Relaxed structures from a DFT study of cyclo[C(CH2)CHCHCHCH] adsorbed on Ir(111)

They can include metastable forms and reference structures, such as a clean host or a free molecule. Learned potentials proposed many of the starting structures, and made any amorphous part.

A slab (C6H6Ir96), relaxed in rev-vdW-DF2 with the first 64 atoms held:
108
Lattice="10.9144 0 0 -5.4572 9.4522 0 0 0 27.5" pbc="T T F"
Ir 1.364 0.788 6
Ir 4.093 0.788 6
Ir 6.822 0.788 6
Ir 9.55 0.788 6
Ir 0 3.151 6
Ir 2.729 3.151 6
Ir 5.457 3.151 6
Ir 8.186 3.151 6
Ir -1.364 5.514 6
Ir 1.364 5.514 6
Ir 4.093 5.514 6
Ir 6.822 5.514 6
Ir -2.729 7.877 6
Ir 0 7.877 6
Ir 2.729 7.877 6
Ir 5.457 7.877 6
Ir 0 0 8.228
Ir 2.729 0 8.228
Ir 5.457 0 8.228
Ir 8.186 0 8.228
Ir -1.364 2.363 8.228
Ir 1.364 2.363 8.228
Ir 4.093 2.363 8.228
Ir 6.822 2.363 8.228
Ir -2.729 4.726 8.228
Ir 0 4.726 8.228
Ir 2.729 4.726 8.228
Ir 5.457 4.726 8.228
Ir -4.093 7.089 8.228
Ir -1.364 7.089 8.228
Ir 1.364 7.089 8.228
Ir 4.093 7.089 8.228
Ir 0 1.575 10.456
Ir 2.729 1.575 10.456
Ir 5.457 1.575 10.456
Ir 8.186 1.575 10.456
Ir -1.364 3.938 10.456
Ir 1.364 3.938 10.456
Ir 4.093 3.938 10.456
Ir 6.822 3.938 10.456
Ir -2.729 6.301 10.456
Ir 0 6.301 10.456
Ir 2.729 6.301 10.456
Ir 5.457 6.301 10.456
Ir -4.093 8.665 10.456
Ir -1.364 8.665 10.456
Ir 1.364 8.665 10.456
Ir 4.093 8.665 10.456
Ir 1.364 0.788 12.684
Ir 4.093 0.788 12.684
Ir 6.822 0.788 12.684
Ir 9.55 0.788 12.684
Ir 0 3.151 12.684
Ir 2.729 3.151 12.684
Ir 5.457 3.151 12.684
Ir 8.186 3.151 12.684
Ir -1.364 5.514 12.684
Ir 1.364 5.514 12.684
Ir 4.093 5.514 12.684
Ir 6.822 5.514 12.684
Ir -2.729 7.877 12.684
Ir 0 7.877 12.684
Ir 2.729 7.877 12.684
Ir 5.457 7.877 12.684
Ir 8.204 0.002 14.93
Ir 10.909 0 14.927
Ir -1.358 2.354 14.917
Ir 1.349 2.352 14.909
Ir 4.096 2.365 14.891
Ir 6.846 2.355 14.912
Ir -2.706 4.71 14.915
Ir -0.017 4.705 14.922
Ir 2.726 4.727 14.894
Ir 5.468 4.728 14.899
Ir -4.09 7.088 14.899
Ir -1.359 7.075 14.895
Ir 1.369 7.087 14.895
Ir 4.099 7.117 14.917
Ir -2.729 9.45 14.891
Ir 0.01 9.451 14.892
Ir 0.074 1.575 17.113
Ir 2.767 1.569 17.07
Ir 5.439 1.567 17.069
Ir 8.133 1.583 17.111
Ir 4.103 3.939 17.073
Ir 1.418 3.96 17.059
Ir 6.791 3.966 17.059
Ir -2.714 6.308 17.081
Ir 0.007 6.306 17.078
Ir 2.735 6.298 17.074
Ir 5.469 6.297 17.079
Ir -4.041 8.637 17.073
Ir 1.338 8.637 17.077
Ir -1.351 8.658 17.077
Ir 4.105 8.637 17.194
Ir -1.35 3.937 17.301
C 9.563 1.025 19.245
C -0.162 1.879 19.213
C 8.374 1.88 19.212
C -0.634 3.293 19.312
C 8.846 3.293 19.313
C 4.108 9.026 19.316
H 0.745 1.565 19.737
H 7.465 1.566 19.734
H 3.195 8.594 19.743
H 5.022 8.598 19.743
H -0.022 4.071 19.77
H 8.235 4.071 19.771

A slab (C6H6Ir96), relaxed in rev-vdW-DF2 with the first 64 atoms held:
108
Lattice="10.9144 0 0 -5.4572 9.4522 0 0 0 27.5" pbc="T T F"
Ir 1.364 0.788 6
Ir 4.093 0.788 6
Ir 6.822 0.788 6
Ir 9.55 0.788 6
Ir 0 3.151 6
Ir 2.729 3.151 6
Ir 5.457 3.151 6
Ir 8.186 3.151 6
Ir -1.364 5.514 6
Ir 1.364 5.514 6
Ir 4.093 5.514 6
Ir 6.822 5.514 6
Ir -2.729 7.877 6
Ir 0 7.877 6
Ir 2.729 7.877 6
Ir 5.457 7.877 6
Ir 0 0 8.228
Ir 2.729 0 8.228
Ir 5.457 0 8.228
Ir 8.186 0 8.228
Ir -1.364 2.363 8.228
Ir 1.364 2.363 8.228
Ir 4.093 2.363 8.228
Ir 6.822 2.363 8.228
Ir -2.729 4.726 8.228
Ir 0 4.726 8.228
Ir 2.729 4.726 8.228
Ir 5.457 4.726 8.228
Ir -4.093 7.089 8.228
Ir -1.364 7.089 8.228
Ir 1.364 7.089 8.228
Ir 4.093 7.089 8.228
Ir 0 1.575 10.456
Ir 2.729 1.575 10.456
Ir 5.457 1.575 10.456
Ir 8.186 1.575 10.456
Ir -1.364 3.938 10.456
Ir 1.364 3.938 10.456
Ir 4.093 3.938 10.456
Ir 6.822 3.938 10.456
Ir -2.729 6.301 10.456
Ir 0 6.301 10.456
Ir 2.729 6.301 10.456
Ir 5.457 6.301 10.456
Ir -4.093 8.665 10.456
Ir -1.364 8.665 10.456
Ir 1.364 8.665 10.456
Ir 4.093 8.665 10.456
Ir 1.364 0.788 12.684
Ir 4.093 0.788 12.684
Ir 6.822 0.788 12.684
Ir 9.55 0.788 12.684
Ir 0 3.151 12.684
Ir 2.729 3.151 12.684
Ir 5.457 3.151 12.684
Ir 8.186 3.151 12.684
Ir -1.364 5.514 12.684
Ir 1.364 5.514 12.684
Ir 4.093 5.514 12.684
Ir 6.822 5.514 12.684
Ir -2.729 7.877 12.684
Ir 0 7.877 12.684
Ir 2.729 7.877 12.684
Ir 5.457 7.877 12.684
Ir 0.001 0.025 14.924
Ir 8.199 0.016 14.917
Ir 1.35 2.354 14.914
Ir 4.101 2.36 14.902
Ir 6.836 2.37 14.919
Ir 9.543 2.357 14.947
Ir -2.72 4.709 14.912
Ir 0.001 4.71 14.899
Ir 2.738 4.717 14.89
Ir 5.484 4.715 14.911
Ir -4.089 7.088 14.897
Ir -1.359 7.08 14.893
Ir 1.374 7.079 14.888
Ir 4.105 7.089 14.895
Ir -2.729 9.45 14.889
Ir 0.012 9.451 14.89
Ir 2.757 1.563 17.072
Ir 5.418 1.55 17.063
Ir 4.11 3.934 17.076
Ir -1.337 3.978 17.116
Ir 1.414 3.955 17.058
Ir -2.716 6.332 17.069
Ir 0.022 6.3 17.07
Ir 2.749 6.289 17.079
Ir 5.477 6.291 17.078
Ir -4.071 8.649 17.079
Ir -1.351 8.649 17.079
Ir 1.359 8.613 17.062
Ir 4.118 8.607 17.066
Ir 8.137 1.477 17.218
Ir 0.058 1.575 17.227
Ir 6.857 3.951 17.192
C 7.66 3.569 19.189
C -1.74 3.662 19.175
C 8.575 1.36 19.33
C 7.367 2.126 19.274
C -1.207 2.283 19.296
C 0.152 1.856 19.392
H 6.393 1.739 19.576
H 8.657 0.339 19.705
H 0.898 2.612 19.65
H 7.106 4.252 19.844
H -1.255 4.448 19.763
H 0.326 0.879 19.853

A slab (C6H6Ir96), relaxed in rev-vdW-DF2 with the first 64 atoms held:
108
Lattice="10.9144 0 0 -5.4572 9.4522 0 0 0 27.5" pbc="T T F"
Ir 1.364 0.788 6
Ir 4.093 0.788 6
Ir 6.822 0.788 6
Ir 9.55 0.788 6
Ir 0 3.151 6
Ir 2.729 3.151 6
Ir 5.457 3.151 6
Ir 8.186 3.151 6
Ir -1.364 5.514 6
Ir 1.364 5.514 6
Ir 4.093 5.514 6
Ir 6.822 5.514 6
Ir -2.729 7.877 6
Ir 0 7.877 6
Ir 2.729 7.877 6
Ir 5.457 7.877 6
Ir 0 0 8.228
Ir 2.729 0 8.228
Ir 5.457 0 8.228
Ir 8.186 0 8.228
Ir -1.364 2.363 8.228
Ir 1.364 2.363 8.228
Ir 4.093 2.363 8.228
Ir 6.822 2.363 8.228
Ir -2.729 4.726 8.228
Ir 0 4.726 8.228
Ir 2.729 4.726 8.228
Ir 5.457 4.726 8.228
Ir -4.093 7.089 8.228
Ir -1.364 7.089 8.228
Ir 1.364 7.089 8.228
Ir 4.093 7.089 8.228
Ir 0 1.575 10.456
Ir 2.729 1.575 10.456
Ir 5.457 1.575 10.456
Ir 8.186 1.575 10.456
Ir -1.364 3.938 10.456
Ir 1.364 3.938 10.456
Ir 4.093 3.938 10.456
Ir 6.822 3.938 10.456
Ir -2.729 6.301 10.456
Ir 0 6.301 10.456
Ir 2.729 6.301 10.456
Ir 5.457 6.301 10.456
Ir -4.093 8.665 10.456
Ir -1.364 8.665 10.456
Ir 1.364 8.665 10.456
Ir 4.093 8.665 10.456
Ir 1.364 0.788 12.684
Ir 4.093 0.788 12.684
Ir 6.822 0.788 12.684
Ir 9.55 0.788 12.684
Ir 0 3.151 12.684
Ir 2.729 3.151 12.684
Ir 5.457 3.151 12.684
Ir 8.186 3.151 12.684
Ir -1.364 5.514 12.684
Ir 1.364 5.514 12.684
Ir 4.093 5.514 12.684
Ir 6.822 5.514 12.684
Ir -2.729 7.877 12.684
Ir 0 7.877 12.684
Ir 2.729 7.877 12.684
Ir 5.457 7.877 12.684
Ir 2.723 0 14.929
Ir 4.084 2.346 14.914
Ir -1.339 2.363 14.901
Ir 1.38 2.354 14.923
Ir 6.832 2.362 14.885
Ir -2.711 4.727 14.892
Ir 0.004 4.743 14.914
Ir 2.726 4.72 14.895
Ir 5.46 4.72 14.898
Ir -4.079 7.089 14.911
Ir -1.365 7.095 14.919
Ir 1.347 7.077 14.911
Ir 4.093 7.084 14.9
Ir -5.429 9.439 14.911
Ir -0.001 9.443 14.891
Ir 2.739 9.445 14.895
Ir 5.517 1.6 17.049
Ir 0.013 1.56 17.078
Ir 8.215 1.57 17.079
Ir -1.344 3.902 17.073
Ir 4.104 3.942 17.08
Ir 6.833 3.919 17.065
Ir 1.372 3.953 17.093
Ir -2.748 6.247 17.093
Ir 2.722 6.29 17.087
Ir 5.422 6.272 17.074
Ir -1.278 8.717 17.111
Ir 1.432 8.675 17.058
Ir 4.115 8.65 17.077
Ir 2.745 1.605 17.207
Ir -4.094 8.608 17.181
Ir -0.027 6.295 17.269
C -2.539 6.716 19.133
C -3.238 8.056 19.142
C -1.048 6.935 19.208
C -0.885 8.409 19.232
C -2.166 9.074 19.195
C 3.012 1.068 19.276
H 0.026 8.894 19.588
H 3.84 1.653 19.697
H 2.064 1.292 19.783
H -2.963 5.917 19.75
H -4.103 8.178 19.808
H -0.466 6.319 19.906
